Relaxed crystal structures

TiVO4 (Pma2), relaxed in HSE06:
{"group": "Pma2", "cell": {"a": 3.807, "b": 9.58, "c": 3.665}, "sites": [["Ti", "2c", 0.25, 0.1215, 0], ["V", "2c", 0.25, 0.3843, 0.4596], ["O", "2c", 0.25, 0.171, 0.499], ["O", "2c", 0.25, 0.3395, 0.0009], ["O", "2c", 0.25, 0.5777, 0.5002], ["O", "2c", 0.25, 0.9203, 0.9991]]}

Ti2VO5 (Cmcm), relaxed in HSE06:
{"group": "Cmcm", "cell": {"a": 3.746, "b": 9.744, "c": 10.012}, "sites": [["V", "4c", 0, 0.1936, 0.25], ["Ti", "8f", 0, 0.1343, 0.5636], ["O", "4c", 0, 0.7742, 0.25], ["O", "8f", 0, 0.0463, 0.1128], ["O", "8f", 0, 0.3115, 0.0673]]}

PbVO3 (P4mm), relaxed in HSE06:
{"group": "P4mm", "cell": {"a": 3.768, "c": 4.96}, "sites": [["Pb", "1a", 0, 0, 0], ["V", "1b", 0.5, 0.5, 0.5825], ["O", "1b", 0.5, 0.5, 0.2557], ["O", "2c", 0.5, 0, 0.708]]}

BiMg2VO6 (Pnma), relaxed in HSE06:
{"group": "Pnma", "cell": {"a": 12.333, "b": 5.441, "c": 7.909}, "sites": [["Bi", "4c", 0.0904, 0.25, 0.0099], ["Mg", "4c", 0.0938, 0.75, 0.6876], ["Mg", "4c", 0.0864, 0.75, 0.3022], ["V", "4c", 0.1989, 0.25, 0.4836], ["O", "8d", 0.9943, 0.0021, 0.1692], ["O", "8d", 0.1184, 0.5078, 0.4941], ["O", "4c", 0.2905, 0.25, 0.6395], ["O", "4c", 0.2621, 0.25, 0.2972]]}

Ca2BiVO6 (Cmc21), relaxed in HSE06:
{"group": "Cmc2_1", "cell": {"a": 8.911, "b": 12.102, "c": 5.527}, "sites": [["Bi", "4a", 0, 0.0878, 0.25], ["Ca", "8b", 0.3021, 0.1077, 0.7353], ["V", "4a", 0, 0.6843, 0.1846], ["O", "8b", 0.151, 0.0039, -0.0114], ["O", "4a", 0, 0.6774, 0.493], ["O", "4a", 0, 0.5594, 0.0434], ["O", "8b", 0.3456, 0.2487, 0.0732]]}

Ca2VSbO6 (Cmc21), relaxed in r2SCAN:
{"group": "Cmc2_1", "cell": {"a": 8.878, "b": 12.252, "c": 5.437}, "sites": [["Sb", "4a", 0, 0.0788, 0.25], ["Ca", "8b", 0.3011, 0.1129, 0.7485], ["V", "4a", 0, 0.6822, 0.1947], ["O", "8b", 0.1441, 0.0003, 0.9952], ["O", "4a", 0, 0.67, 0.5079], ["O", "4a", 0, 0.5601, 0.0414], ["O", "8b", 0.342, 0.2457, 0.087]]}

Sr2VSbO6 (Cmc21), relaxed in r2SCAN:
{"group": "Cmc2_1", "cell": {"a": 9.445, "b": 12.709, "c": 5.574}, "sites": [["Sb", "4a", 0, 0.0728, 0.25], ["Sr", "8b", 0.2998, 0.1149, 0.7457], ["V", "4a", 0, 0.6817, 0.1945], ["O", "8b", 0.1348, 0.0006, 0.9955], ["O", "4a", 0, 0.6731, 0.4998], ["O", "4a", 0, 0.5612, 0.0556], ["O", "8b", 0.3506, 0.2425, 0.0899]]}

Sr2VSbO6 (Pna21), relaxed in HSE06:
{"group": "Pna2_1", "cell": {"a": 12.989, "b": 9.542, "c": 5.518}, "sites": [["Sr", "4a", 0.0954, 0.1789, 0], ["Sr", "4a", 0.1401, 0.7675, 0.0109], ["V", "4a", 0.178, 0.9721, 0.4567], ["Sb", "4a", 0.0699, 0.4922, 0.5045], ["O", "4a", 0.0086, 0.6347, 0.7519], ["O", "4a", 0.007, 0.6298, 0.2516], ["O", "4a", 0.0658, 0.9449, 0.3055], ["O", "4a", 0.161, 0.9758, 0.7615], ["O", "4a", 0.2202, 0.1294, 0.352], ["O", "4a", 0.2439, 0.3383, 0.8705]]}
